Relaxed structures from a DFT study of an adlayer of CH3 on Al/Co-terminated CoAl(110)

They can include metastable forms and reference structures, such as a clean host or a free molecule. Learned potentials proposed many of the starting structures, and made any amorphous part.

A slab (Al32CCo32H3), relaxed in rev-vdW-DF2 with the first 32 atoms held:
68
Lattice="9.8332 0 0 -3.2777 9.2708 0 0 0 22.5" pbc="T T F"
Al 0 0 6
Co 2.458 0 6
Al 4.917 0 6
Co 7.375 0 6
Co -0.819 2.318 6
Al 1.639 2.318 6
Co 4.097 2.318 6
Al 6.555 2.318 6
Al -1.639 4.635 6
Co 0.819 4.635 6
Al 3.278 4.635 6
Co 5.736 4.635 6
Co -2.458 6.953 6
Al 0 6.953 6
Co 2.458 6.953 6
Al 4.917 6.953 6
Co 0.819 1.159 8.007
Al 3.278 1.159 8.007
Co 5.736 1.159 8.007
Al 8.194 1.159 8.007
Al 0 3.477 8.007
Co 2.458 3.477 8.007
Al 4.917 3.477 8.007
Co 7.375 3.477 8.007
Co -0.819 5.794 8.007
Al 1.639 5.794 8.007
Co 4.097 5.794 8.007
Al 6.555 5.794 8.007
Al -1.639 8.112 8.007
Co 0.819 8.112 8.007
Al 3.278 8.112 8.007
Co 5.736 8.112 8.007
Al 0.003 0.001 10.001
Co 2.467 0.004 10.002
Co 7.374 0.005 10.001
Al 1.627 2.326 10.015
Co 4.096 2.308 10.002
Co 9.005 2.32 9.996
Al -1.638 4.635 10.014
Co 0.815 4.643 9.996
Al 3.278 4.632 10.001
Co 5.741 4.626 9.996
Al 4.93 6.944 10.017
Co -2.448 6.951 9.996
Al 0.009 6.964 10.05
Co 2.453 6.953 10.001
Al 1.642 9.269 10.019
Al 6.548 2.306 10.05
Co 0.807 1.133 11.926
Co 2.479 3.497 11.926
Co 4.101 5.745 11.933
Co 5.784 8.125 11.933
Co 5.719 1.053 12.032
Co 7.394 3.49 11.952
Co -0.826 5.772 11.952
Co 0.913 8.164 12.031
Al 3.222 1.198 12.098
Al 8.191 1.16 12.134
Al 4.934 3.446 12.116
Al 0.025 3.459 12.136
Al 1.637 5.797 12.134
Al 6.548 5.8 12.135
Al 3.379 8.04 12.063
Al -1.604 8.106 12.116
C 4.489 0.302 13.643
H 5.482 0.699 13.993
H 1.17 8.507 13.996
H 3.729 0.841 14.246

A slab (Al32CCo32H3), relaxed in rev-vdW-DF2 with the first 32 atoms held:
68
Lattice="9.8332 0 0 -3.2777 9.2708 0 0 0 22.5" pbc="T T F"
Al 0 0 6
Co 2.458 0 6
Al 4.917 0 6
Co 7.375 0 6
Co -0.819 2.318 6
Al 1.639 2.318 6
Co 4.097 2.318 6
Al 6.555 2.318 6
Al -1.639 4.635 6
Co 0.819 4.635 6
Al 3.278 4.635 6
Co 5.736 4.635 6
Co -2.458 6.953 6
Al 0 6.953 6
Co 2.458 6.953 6
Al 4.917 6.953 6
Co 0.819 1.159 8.007
Al 3.278 1.159 8.007
Co 5.736 1.159 8.007
Al 8.194 1.159 8.007
Al 0 3.477 8.007
Co 2.458 3.477 8.007
Al 4.917 3.477 8.007
Co 7.375 3.477 8.007
Co -0.819 5.794 8.007
Al 1.639 5.794 8.007
Co 4.097 5.794 8.007
Al 6.555 5.794 8.007
Al -1.639 8.112 8.007
Co 0.819 8.112 8.007
Al 3.278 8.112 8.007
Co 5.736 8.112 8.007
Co 2.455 0.005 9.999
Al 1.64 2.322 10.039
Co 4.094 2.319 9.999
Al 6.557 2.317 10.008
Co 9.011 2.317 9.997
Co 0.834 4.625 10.012
Al 3.274 4.633 10.039
Co 5.731 4.637 9.998
Al 8.192 4.635 10.02
Co -2.456 6.951 10
Al 0 6.955 10.021
Co 2.458 6.956 9.997
Al 4.92 6.958 10.012
Al 1.64 9.269 10.007
Co 4.1 9.268 9.991
Al 6.552 9.266 10.012
Co 0.787 1.138 11.929
Co 5.722 1.168 11.914
Co 7.345 3.474 11.942
Co -0.824 5.798 11.939
Co 4.107 5.831 11.93
Co 0.812 8.142 11.942
Co 5.732 8.115 11.944
Co 2.438 3.489 12.04
Al 3.272 1.183 12.117
Al 8.172 1.157 12.143
Al -0.033 3.475 12.112
Al 4.891 3.474 12.115
Al 1.63 5.826 12.113
Al 6.556 5.797 12.145
Al -1.641 8.111 12.145
Al 3.273 8.133 12.143
C 3.089 3.027 13.949
H 3.046 1.99 14.337
H 4.041 3.436 14.339
H 2.285 3.58 14.461

A slab (Al32C3Co32H9), relaxed in rev-vdW-DF2 with the first 32 atoms held:
76
Lattice="9.8332 0 0 -3.2777 9.2708 0 0 0 22.5" pbc="T T F"
Al 0 0 6
Co 2.458 0 6
Al 4.917 0 6
Co 7.375 0 6
Co -0.819 2.318 6
Al 1.639 2.318 6
Co 4.097 2.318 6
Al 6.555 2.318 6
Al -1.639 4.635 6
Co 0.819 4.635 6
Al 3.278 4.635 6
Co 5.736 4.635 6
Co -2.458 6.953 6
Al 0 6.953 6
Co 2.458 6.953 6
Al 4.917 6.953 6
Co 0.819 1.159 8.007
Al 3.278 1.159 8.007
Co 5.736 1.159 8.007
Al 8.194 1.159 8.007
Al 0 3.477 8.007
Co 2.458 3.477 8.007
Al 4.917 3.477 8.007
Co 7.375 3.477 8.007
Co -0.819 5.794 8.007
Al 1.639 5.794 8.007
Co 4.097 5.794 8.007
Al 6.555 5.794 8.007
Al -1.639 8.112 8.007
Co 0.819 8.112 8.007
Al 3.278 8.112 8.007
Co 5.736 8.112 8.007
Al 0.004 0.005 10.03
Co 7.366 0.005 10
Co -0.819 2.32 10.008
Al 1.642 2.315 10.002
Co 4.103 2.313 10.001
Al 6.558 2.316 10.007
Co 0.817 4.634 10.008
Al 3.274 4.63 10.03
Co 5.739 4.628 9.996
Co -2.451 6.953 9.996
Al 0.003 6.951 10.007
Co 2.451 6.96 10
Al 4.916 6.954 9.985
Co -0.813 9.267 10.001
Al 8.188 4.64 10.065
Al 1.653 9.261 10.06
Co 4.158 5.841 11.926
Co 5.712 8.039 11.927
Al 3.363 1.099 12.022
Co 0.884 1.248 12.01
Co 5.833 1.23 12.019
Co 2.396 3.386 12.01
Co 7.336 3.361 12.026
Co -0.724 5.869 12.026
Co 0.784 7.996 12.019
Al 8.295 1.079 12.066
Al -0.077 3.531 12.061
Al 4.858 3.524 12.057
Al 1.748 5.726 12.066
Al 6.595 5.766 12.089
Al 3.256 8.127 12.129
Al -1.703 8.151 12.057
C 2.143 1.962 13.626
C 6.064 2.632 13.653
C -0.46 7.312 13.653
H 1.15 1.567 13.977
H 6.06 1.577 14.029
H 2.185 3.029 13.977
H 7.052 3.067 13.976
H -0.54 6.235 13.976
H 0.533 7.667 14.028
H 2.908 1.42 14.22
H 5.301 3.176 14.248
H -1.227 7.849 14.248

A slab (Al32C3Co32H9), relaxed in rev-vdW-DF2 with the first 32 atoms held:
76
Lattice="9.8332 0 0 -3.2777 9.2708 0 0 0 22.5" pbc="T T F"
Al 0 0 6
Co 2.458 0 6
Al 4.917 0 6
Co 7.375 0 6
Co -0.819 2.318 6
Al 1.639 2.318 6
Co 4.097 2.318 6
Al 6.555 2.318 6
Al -1.639 4.635 6
Co 0.819 4.635 6
Al 3.278 4.635 6
Co 5.736 4.635 6
Co -2.458 6.953 6
Al 0 6.953 6
Co 2.458 6.953 6
Al 4.917 6.953 6
Co 0.819 1.159 8.007
Al 3.278 1.159 8.007
Co 5.736 1.159 8.007
Al 8.194 1.159 8.007
Al 0 3.477 8.007
Co 2.458 3.477 8.007
Al 4.917 3.477 8.007
Co 7.375 3.477 8.007
Co -0.819 5.794 8.007
Al 1.639 5.794 8.007
Co 4.097 5.794 8.007
Al 6.555 5.794 8.007
Al -1.639 8.112 8.007
Co 0.819 8.112 8.007
Al 3.278 8.112 8.007
Co 5.736 8.112 8.007
Al 0.003 0.007 10.028
Co 2.463 -0.001 10.005
Co 7.375 0.01 10.002
Al 1.636 2.316 10.001
Co 4.102 2.304 10.001
Al 6.556 2.318 10.006
Co 9.012 2.312 10.005
Co 0.81 4.638 10.005
Al 3.269 4.63 10.032
Co 5.742 4.634 9.996
Co -2.454 6.956 9.997
Al -0.002 6.956 10.008
Co 2.449 6.962 10.001
Al 4.915 6.957 9.988
Al 8.181 4.643 10.065
Al 1.65 9.264 10.061
Co 4.133 5.858 11.935
Co 5.693 8.066 11.924
Al 3.34 1.118 12.047
Co 0.85 1.26 12.006
Co 5.76 1.278 12.017
Co 2.354 3.397 12.011
Co 7.257 3.404 12.023
Al -0.109 3.537 12.042
Al 4.807 3.549 12.041
Co -0.736 5.878 12.027
Co 0.774 8.01 12.023
Al 8.258 1.119 12.09
Al 1.728 5.735 12.063
Al 6.579 5.78 12.108
Al 3.246 8.142 12.105
Al -1.718 8.162 12.054
C 2.085 1.962 13.633
C 6.987 2.001 13.66
C -0.467 7.32 13.651
H 1.083 1.544 13.943
H 5.988 1.523 13.913
H 2.106 3.012 14.022
H -0.545 6.245 13.978
H 0.527 7.678 14.025
H 6.95 3.019 14.107
H 2.844 1.41 14.226
H -1.234 7.858 14.246
H 7.736 1.433 14.25

A slab (Al32C3Co32H9), relaxed in rev-vdW-DF2 with the first 32 atoms held:
76
Lattice="9.8332 0 0 -3.2777 9.2708 0 0 0 22.5" pbc="T T F"
Al 0 0 6
Co 2.458 0 6
Al 4.917 0 6
Co 7.375 0 6
Co -0.819 2.318 6
Al 1.639 2.318 6
Co 4.097 2.318 6
Al 6.555 2.318 6
Al -1.639 4.635 6
Co 0.819 4.635 6
Al 3.278 4.635 6
Co 5.736 4.635 6
Co -2.458 6.953 6
Al 0 6.953 6
Co 2.458 6.953 6
Al 4.917 6.953 6
Co 0.819 1.159 8.007
Al 3.278 1.159 8.007
Co 5.736 1.159 8.007
Al 8.194 1.159 8.007
Al 0 3.477 8.007
Co 2.458 3.477 8.007
Al 4.917 3.477 8.007
Co 7.375 3.477 8.007
Co -0.819 5.794 8.007
Al 1.639 5.794 8.007
Co 4.097 5.794 8.007
Al 6.555 5.794 8.007
Al -1.639 8.112 8.007
Co 0.819 8.112 8.007
Al 3.278 8.112 8.007
Co 5.736 8.112 8.007
Co 2.453 0.003 9.999
Al 4.913 0.003 10.006
Co 7.382 0.008 9.996
Co -0.813 2.313 9.998
Al 1.648 2.312 10.006
Co 4.093 2.322 9.999
Al 6.562 2.335 10.024
Co 0.826 4.631 9.998
Co 5.725 4.64 10
Al 8.189 4.639 10.002
Al -0.014 6.942 10.024
Co 2.453 6.944 9.996
Al 4.898 6.967 10.008
Co 7.367 6.962 10
Al 9.829 0.005 10.07
Al 3.271 4.638 10.07
Co 5.723 1.208 11.929
Co 0.769 8.108 11.929
Co 0.836 1.267 12.015
Co 2.362 3.425 12.015
Al -0.051 3.513 12.007
Co 7.35 3.573 12.008
Co -0.919 5.785 12.008
Al 6.5 5.833 12.008
Co 4.075 5.921 12.031
Co 5.609 8.091 12.03
Al 3.314 1.133 12.104
Al 8.186 1.184 12.091
Al 4.878 3.504 12.08
Al 1.612 5.794 12.091
Al -1.678 8.139 12.081
Al 3.164 8.192 12.056
C -1.238 4.352 13.631
C 2.061 2.02 13.665
C 5.343 6.652 13.655
H 1.067 1.622 14.004
H 2.103 3.088 14.005
H 7.602 3.952 13.974
H -1.194 5.421 13.975
H 4.348 6.258 14
H 5.382 7.721 14
H -0.475 3.813 14.229
H 2.822 1.481 14.267
H 6.102 6.115 14.258

A slab (Al32C3Co32H9), relaxed in rev-vdW-DF2 with the first 32 atoms held:
76
Lattice="9.8332 0 0 -3.2777 9.2708 0 0 0 22.5" pbc="T T F"
Al 0 0 6
Co 2.458 0 6
Al 4.917 0 6
Co 7.375 0 6
Co -0.819 2.318 6
Al 1.639 2.318 6
Co 4.097 2.318 6
Al 6.555 2.318 6
Al -1.639 4.635 6
Co 0.819 4.635 6
Al 3.278 4.635 6
Co 5.736 4.635 6
Co -2.458 6.953 6
Al 0 6.953 6
Co 2.458 6.953 6
Al 4.917 6.953 6
Co 0.819 1.159 8.007
Al 3.278 1.159 8.007
Co 5.736 1.159 8.007
Al 8.194 1.159 8.007
Al 0 3.477 8.007
Co 2.458 3.477 8.007
Al 4.917 3.477 8.007
Co 7.375 3.477 8.007
Co -0.819 5.794 8.007
Al 1.639 5.794 8.007
Co 4.097 5.794 8.007
Al 6.555 5.794 8.007
Al -1.639 8.112 8.007
Co 0.819 8.112 8.007
Al 3.278 8.112 8.007
Co 5.736 8.112 8.007
Co 2.455 0.011 10.001
Al 4.917 0.012 10.03
Co 7.388 0.004 10.004
Al 1.633 2.321 10.007
Co 4.089 2.317 10.002
Al 6.55 2.321 9.999
Co 9.014 2.304 10.004
Co 0.822 4.636 9.996
Co 5.734 4.643 10.002
Al 8.184 4.631 10.03
Al -0.005 6.956 9.988
Co 2.459 6.95 9.996
Al 4.911 6.958 10.007
Co 7.363 6.952 10.001
Al 3.259 4.649 10.064
Al -3.271 9.266 10.063
Co -0.813 5.871 11.929
Co 0.75 8.081 11.929
Co 0.827 1.285 12.019
Co 5.742 1.298 12.002
Co 2.327 3.411 12.024
Co 7.246 3.425 12.002
Al -0.126 3.559 12.039
Al 4.79 3.566 12.025
Co 4.115 5.94 12.024
Co 5.62 8.062 12.019
Al 3.159 8.203 12.039
Al 3.326 1.133 12.089
Al 8.234 1.13 12.076
Al 1.646 5.789 12.124
Al 6.596 5.757 12.089
Al -1.691 8.149 12.085
C 6.979 2.018 13.635
C 2.063 2.006 13.658
C 5.351 6.657 13.658
H 1.065 1.528 13.913
H 5.469 7.757 13.914
H 5.986 1.624 13.98
H 7.022 3.087 13.977
H 2.025 3.026 14.1
H 4.376 6.352 14.098
H 7.743 1.478 14.232
H 2.811 1.442 14.252
H 6.132 6.139 14.252

A slab (Al32C4Co32H12), relaxed in rev-vdW-DF2 with the first 32 atoms held:
80
Lattice="9.8332 0 0 -3.2777 9.2708 0 0 0 22.5" pbc="T T F"
Al 0 0 6
Co 2.458 0 6
Al 4.917 0 6
Co 7.375 0 6
Co -0.819 2.318 6
Al 1.639 2.318 6
Co 4.097 2.318 6
Al 6.555 2.318 6
Al -1.639 4.635 6
Co 0.819 4.635 6
Al 3.278 4.635 6
Co 5.736 4.635 6
Co -2.458 6.953 6
Al 0 6.953 6
Co 2.458 6.953 6
Al 4.917 6.953 6
Co 0.819 1.159 8.007
Al 3.278 1.159 8.007
Co 5.736 1.159 8.007
Al 8.194 1.159 8.007
Al 0 3.477 8.007
Co 2.458 3.477 8.007
Al 4.917 3.477 8.007
Co 7.375 3.477 8.007
Co -0.819 5.794 8.007
Al 1.639 5.794 8.007
Co 4.097 5.794 8.007
Al 6.555 5.794 8.007
Al -1.639 8.112 8.007
Co 0.819 8.112 8.007
Al 3.278 8.112 8.007
Co 5.736 8.112 8.007
Co 2.458 0 9.996
Co 7.375 0 10.009
Al 9.83 0.002 10.047
Co -0.819 2.318 10.009
Al 1.638 2.318 10
Co 4.097 2.318 9.996
Al 6.556 2.317 10
Al -1.636 4.633 10.048
Co 0.82 4.635 10.009
Al 3.275 4.637 10.047
Co 5.736 4.635 9.996
Co -2.458 6.953 9.996
Al 0.001 6.952 10
Co 2.458 6.953 10.009
Al 4.916 6.954 10
Al 1.642 9.268 10.047
Al 3.35 1.108 12.018
Co 5.816 1.247 12.013
Co 0.876 1.263 12.013
Co 2.379 3.388 12.013
Co 7.319 3.372 12.014
Al 4.845 3.527 12.018
Al 6.627 5.743 12.018
Co -0.739 5.882 12.014
Co 4.154 5.899 12.013
Co 0.763 8.007 12.013
Co 5.657 8.023 12.013
Al -1.71 8.162 12.018
Al 8.285 1.094 12.064
Al -0.091 3.541 12.064
Al 1.73 5.729 12.064
Al 3.187 8.176 12.065
C 2.15 1.956 13.638
C 6.045 2.678 13.639
C 5.428 6.591 13.638
C -0.51 7.314 13.639
H 1.158 1.56 13.988
H 6.005 1.613 13.991
H 2.192 3.023 13.988
H 7.038 3.075 13.985
H -0.554 6.246 13.986
H 4.436 6.197 13.989
H 0.482 7.707 13.991
H 5.471 7.659 13.986
H 2.918 1.413 14.227
H 5.278 3.222 14.228
H 6.196 6.049 14.228
H -1.278 7.856 14.228

A slab (Al32C4Co32H12), relaxed in rev-vdW-DF2 with the first 32 atoms held:
80
Lattice="9.8332 0 0 -3.2777 9.2708 0 0 0 22.5" pbc="T T F"
Al 0 0 6
Co 2.458 0 6
Al 4.917 0 6
Co 7.375 0 6
Co -0.819 2.318 6
Al 1.639 2.318 6
Co 4.097 2.318 6
Al 6.555 2.318 6
Al -1.639 4.635 6
Co 0.819 4.635 6
Al 3.278 4.635 6
Co 5.736 4.635 6
Co -2.458 6.953 6
Al 0 6.953 6
Co 2.458 6.953 6
Al 4.917 6.953 6
Co 0.819 1.159 8.007
Al 3.278 1.159 8.007
Co 5.736 1.159 8.007
Al 8.194 1.159 8.007
Al 0 3.477 8.007
Co 2.458 3.477 8.007
Al 4.917 3.477 8.007
Co 7.375 3.477 8.007
Co -0.819 5.794 8.007
Al 1.639 5.794 8.007
Co 4.097 5.794 8.007
Al 6.555 5.794 8.007
Al -1.639 8.112 8.007
Co 0.819 8.112 8.007
Al 3.278 8.112 8.007
Co 5.736 8.112 8.007
Co 2.457 0.005 10.002
Al 4.915 0.004 10.048
Co 7.385 0.002 10.005
Al 9.829 0.003 10.044
Al 1.635 2.32 10
Co 4.097 2.313 9.997
Al 6.556 2.318 9.997
Co 9.015 2.308 10.005
Co 0.814 4.641 10.006
Co 5.741 4.638 9.997
Al 8.19 4.636 10.048
Al -0.006 6.957 10.002
Co 2.451 6.957 10.006
Al 4.913 6.957 9.999
Co 7.369 6.953 10.002
Al 3.27 4.641 10.051
Al 3.338 1.132 12.049
Co 0.84 1.273 12.008
Co 5.755 1.298 12.005
Co 2.343 3.395 12.016
Co 7.25 3.412 12.005
Al -0.114 3.546 12.039
Al 4.801 3.558 12.022
Al 6.601 5.746 12.049
Co -0.755 5.887 12.016
Co 4.136 5.93 12.016
Co 0.754 8.02 12.017
Co 5.636 8.055 12.008
Al -1.722 8.171 12.015
Al 3.174 8.197 12.039
Al 8.244 1.124 12.081
Al 1.717 5.739 12.062
C 2.082 1.955 13.645
C 5.406 6.657 13.645
C -0.516 7.318 13.637
C 6.991 2.01 13.653
H 1.074 1.508 13.913
H 5.492 7.756 13.912
H 5.997 1.618 13.995
H 7.031 3.079 13.993
H -0.555 6.25 13.986
H 0.478 7.711 13.985
H 2.074 2.985 14.072
H 4.433 6.322 14.073
H 2.83 1.389 14.238
H 7.754 1.47 14.249
H 6.189 6.14 14.237
H -1.28 7.859 14.232

A slab (Al32C4Co32H12), relaxed in rev-vdW-DF2 with the first 32 atoms held:
80
Lattice="9.8332 0 0 -3.2777 9.2708 0 0 0 22.5" pbc="T T F"
Al 0 0 6
Co 2.458 0 6
Al 4.917 0 6
Co 7.375 0 6
Co -0.819 2.318 6
Al 1.639 2.318 6
Co 4.097 2.318 6
Al 6.555 2.318 6
Al -1.639 4.635 6
Co 0.819 4.635 6
Al 3.278 4.635 6
Co 5.736 4.635 6
Co -2.458 6.953 6
Al 0 6.953 6
Co 2.458 6.953 6
Al 4.917 6.953 6
Co 0.819 1.159 8.007
Al 3.278 1.159 8.007
Co 5.736 1.159 8.007
Al 8.194 1.159 8.007
Al 0 3.477 8.007
Co 2.458 3.477 8.007
Al 4.917 3.477 8.007
Co 7.375 3.477 8.007
Co -0.819 5.794 8.007
Al 1.639 5.794 8.007
Co 4.097 5.794 8.007
Al 6.555 5.794 8.007
Al -1.639 8.112 8.007
Co 0.819 8.112 8.007
Al 3.278 8.112 8.007
Co 5.736 8.112 8.007
Al 0 0 10.044
Co 2.459 0 10.006
Al 4.917 0 10.044
Co 7.375 0 10.006
Co -0.813 2.309 10.001
Al 1.641 2.315 10
Co 4.103 2.309 10.001
Al 6.557 2.315 10
Co 0.82 4.635 10.002
Co 5.736 4.635 10.002
Al -0.002 6.956 10
Co 2.452 6.962 10.001
Al 4.915 6.956 10
Co 7.369 6.962 10.001
Al -1.639 4.635 10.051
Al 3.278 4.636 10.051
Al 3.349 1.121 12.045
Al 8.266 1.121 12.045
Co 0.856 1.261 12.008
Co 5.773 1.262 12.008
Co 2.357 3.389 12.015
Co 7.273 3.388 12.014
Al -0.098 3.539 12.042
Al 4.819 3.539 12.041
Al 1.737 5.731 12.042
Al 6.654 5.731 12.041
Co -0.718 5.882 12.015
Co 4.199 5.882 12.014
Co 0.783 8.009 12.008
Co 5.699 8.009 12.008
Al -1.71 8.149 12.045
Al 3.206 8.15 12.045
C 2.094 1.951 13.646
C 7.011 1.952 13.646
C -0.455 7.32 13.646
C 4.461 7.319 13.646
H 1.087 1.51 13.92
H 6.004 1.509 13.918
H 0.552 7.761 13.92
H 5.468 7.76 13.919
H 2.093 2.982 14.069
H 7.008 2.982 14.072
H -0.453 6.288 14.07
H 4.463 6.288 14.071
H 2.847 1.386 14.235
H 7.763 1.385 14.234
H -1.208 7.885 14.235
H 3.709 7.885 14.235

A slab (Al32C4Co32H12), relaxed in rev-vdW-DF2 with the first 32 atoms held:
80
Lattice="9.8332 0 0 -3.2777 9.2708 0 0 0 22.5" pbc="T T F"
Al 0 0 6
Co 2.458 0 6
Al 4.917 0 6
Co 7.375 0 6
Co -0.819 2.318 6
Al 1.639 2.318 6
Co 4.097 2.318 6
Al 6.555 2.318 6
Al -1.639 4.635 6
Co 0.819 4.635 6
Al 3.278 4.635 6
Co 5.736 4.635 6
Co -2.458 6.953 6
Al 0 6.953 6
Co 2.458 6.953 6
Al 4.917 6.953 6
Co 0.819 1.159 8.007
Al 3.278 1.159 8.007
Co 5.736 1.159 8.007
Al 8.194 1.159 8.007
Al 0 3.477 8.007
Co 2.458 3.477 8.007
Al 4.917 3.477 8.007
Co 7.375 3.477 8.007
Co -0.819 5.794 8.007
Al 1.639 5.794 8.007
Co 4.097 5.794 8.007
Al 6.555 5.794 8.007
Al -1.639 8.112 8.007
Co 0.819 8.112 8.007
Al 3.278 8.112 8.007
Co 5.736 8.112 8.007
Al 4.909 0.005 9.999
Co 7.375 0.006 9.997
Al 1.631 2.323 9.999
Co 4.097 2.324 9.997
Co 9.007 2.316 9.997
Co 0.819 4.642 9.997
Co 5.73 4.633 9.997
Al 8.187 4.641 9.999
Co -2.458 6.959 9.997
Co 2.452 6.951 9.997
Al 4.909 6.958 9.999
Co -0.825 9.269 9.997
Al 9.826 0.005 10.06
Al 6.548 2.323 10.061
Al 3.271 4.641 10.06
Al -0.007 6.958 10.061
Co 5.622 1.142 12.009
Al 3.216 1.203 12.011
Co 0.798 1.271 12.009
Al -0.06 3.519 12.013
Co 2.345 3.46 12.009
Co 7.353 3.59 12.009
Co -0.933 5.777 12.009
Al 6.494 5.838 12.011
Co 4.075 5.907 12.009
Co 5.622 8.095 12.009
Co 0.798 8.225 12.009
Al 3.216 8.155 12.012
Al 8.16 1.183 12.067
Al 4.882 3.501 12.067
Al 1.604 5.819 12.067
Al -1.673 8.137 12.067
C 2.049 2.027 13.654
C -1.229 4.346 13.654
C 5.327 6.663 13.654
C 2.048 8.981 13.654
H 5.368 0.782 13.989
H 1.054 1.631 13.991
H 2.091 3.098 13.99
H 7.608 3.951 13.99
H -1.188 5.417 13.989
H 4.331 6.269 13.992
H 5.369 7.735 13.989
H 1.053 8.586 13.991
H 2.809 1.49 14.256
H -0.47 3.809 14.257
H 6.087 6.127 14.256
H 2.808 8.445 14.256

A slab (Al32C6Co32H18), relaxed in rev-vdW-DF2 with the first 32 atoms held:
88
Lattice="9.8332 0 0 -3.2777 9.2708 0 0 0 22.5" pbc="T T F"
Al 0 0 6
Co 2.458 0 6
Al 4.917 0 6
Co 7.375 0 6
Co -0.819 2.318 6
Al 1.639 2.318 6
Co 4.097 2.318 6
Al 6.555 2.318 6
Al -1.639 4.635 6
Co 0.819 4.635 6
Al 3.278 4.635 6
Co 5.736 4.635 6
Co -2.458 6.953 6
Al 0 6.953 6
Co 2.458 6.953 6
Al 4.917 6.953 6
Co 0.819 1.159 8.007
Al 3.278 1.159 8.007
Co 5.736 1.159 8.007
Al 8.194 1.159 8.007
Al 0 3.477 8.007
Co 2.458 3.477 8.007
Al 4.917 3.477 8.007
Co 7.375 3.477 8.007
Co -0.819 5.794 8.007
Al 1.639 5.794 8.007
Co 4.097 5.794 8.007
Al 6.555 5.794 8.007
Al -1.639 8.112 8.007
Co 0.819 8.112 8.007
Al 3.278 8.112 8.007
Co 5.736 8.112 8.007
Co 2.478 0.004 9.999
Co 7.394 0.004 9.999
Co -0.816 2.311 9.995
Al 1.638 2.316 9.984
Co 4.1 2.311 9.995
Al 6.554 2.316 9.984
Co 0.8 4.636 9.986
Al 3.252 4.637 10.028
Co 5.717 4.636 9.986
Al 8.169 4.637 10.028
Co 2.449 6.963 10.008
Co 7.366 6.962 10.008
Al 0.017 0.008 10.051
Al 4.934 0.008 10.052
Al -0.012 6.958 10.064
Al 4.905 6.958 10.064
Co 2.315 3.444 11.948
Co 7.231 3.444 11.948
Co 0.863 1.289 11.988
Co 5.779 1.289 11.988
Al -0.117 3.551 12.034
Al 4.8 3.551 12.033
Co -0.922 5.778 12.04
Al 1.569 5.788 12.031
Co 3.995 5.779 12.04
Al 6.485 5.788 12.031
Al -1.629 8.147 12.047
Al 3.288 8.147 12.047
Al 3.332 1.153 12.053
Al 8.249 1.154 12.053
Co 0.843 8.139 12.088
Co 5.76 8.139 12.088
C 2.084 2.04 13.613
C 7 2.039 13.614
H 2.13 3.125 13.907
H 7.045 3.124 13.908
C -0.419 5.078 13.931
C 4.502 5.08 13.931
H 1.097 1.67 13.994
H 6.013 1.668 13.993
C 0.587 8.349 14.101
C 5.51 8.348 14.102
H 2.85 1.533 14.233
H 7.766 1.532 14.233
H -0.437 4.017 14.265
H 4.481 4.019 14.265
H 0.509 5.492 14.363
H 5.431 5.491 14.361
H -1.266 5.545 14.461
H 3.656 5.55 14.461
H 1.104 7.48 14.537
H 6.032 7.482 14.538
H -0.448 8.319 14.487
H 4.475 8.313 14.489
H 1.069 9.245 14.524
H 5.988 9.246 14.524

A slab (Al32C6Co32H18), relaxed in rev-vdW-DF2 with the first 32 atoms held:
88
Lattice="9.8332 0 0 -3.2777 9.2708 0 0 0 22.5" pbc="T T F"
Al 0 0 6
Co 2.458 0 6
Al 4.917 0 6
Co 7.375 0 6
Co -0.819 2.318 6
Al 1.639 2.318 6
Co 4.097 2.318 6
Al 6.555 2.318 6
Al -1.639 4.635 6
Co 0.819 4.635 6
Al 3.278 4.635 6
Co 5.736 4.635 6
Co -2.458 6.953 6
Al 0 6.953 6
Co 2.458 6.953 6
Al 4.917 6.953 6
Co 0.819 1.159 8.007
Al 3.278 1.159 8.007
Co 5.736 1.159 8.007
Al 8.194 1.159 8.007
Al 0 3.477 8.007
Co 2.458 3.477 8.007
Al 4.917 3.477 8.007
Co 7.375 3.477 8.007
Co -0.819 5.794 8.007
Al 1.639 5.794 8.007
Co 4.097 5.794 8.007
Al 6.555 5.794 8.007
Al -1.639 8.112 8.007
Co 0.819 8.112 8.007
Al 3.278 8.112 8.007
Co 5.736 8.112 8.007
Co 2.478 0.004 9.999
Co 7.394 0.004 9.999
Co -0.816 2.311 9.995
Al 1.638 2.316 9.984
Co 4.101 2.311 9.995
Al 6.554 2.316 9.984
Co 0.8 4.636 9.986
Al 3.252 4.638 10.028
Co 5.717 4.636 9.987
Al 8.169 4.637 10.028
Co 2.449 6.963 10.008
Co 7.366 6.963 10.008
Al 0.017 0.008 10.052
Al 4.934 0.008 10.052
Al -0.012 6.958 10.064
Al 4.905 6.958 10.064
Co 2.315 3.444 11.947
Co 7.231 3.444 11.948
Co 0.863 1.288 11.988
Co 5.779 1.288 11.988
Al -0.116 3.551 12.034
Al 4.8 3.551 12.034
Co -0.921 5.778 12.04
Al 1.569 5.788 12.031
Co 3.995 5.778 12.04
Al 6.486 5.788 12.031
Al -1.629 8.146 12.047
Al 3.288 8.147 12.047
Al 3.332 1.154 12.053
Al 8.249 1.154 12.052
Co 0.843 8.139 12.089
Co 5.76 8.139 12.089
C 2.083 2.04 13.613
C 7 2.039 13.613
H 2.126 3.125 13.909
H 7.044 3.123 13.91
C -0.415 5.076 13.929
C 4.498 5.077 13.931
H 1.095 1.667 13.99
H 6.013 1.666 13.992
C 0.586 8.351 14.102
C 5.506 8.352 14.102
H 2.848 1.532 14.234
H 7.766 1.531 14.233
H -0.427 4.013 14.261
H 4.487 4.014 14.263
H 0.511 5.492 14.363
H 5.423 5.495 14.364
H -1.265 5.535 14.46
H 3.647 5.536 14.462
H 1.099 7.479 14.538
H 6.019 7.481 14.539
H -0.449 8.326 14.488
H 4.471 8.326 14.488
H 1.073 9.245 14.525
H 5.991 9.246 14.524
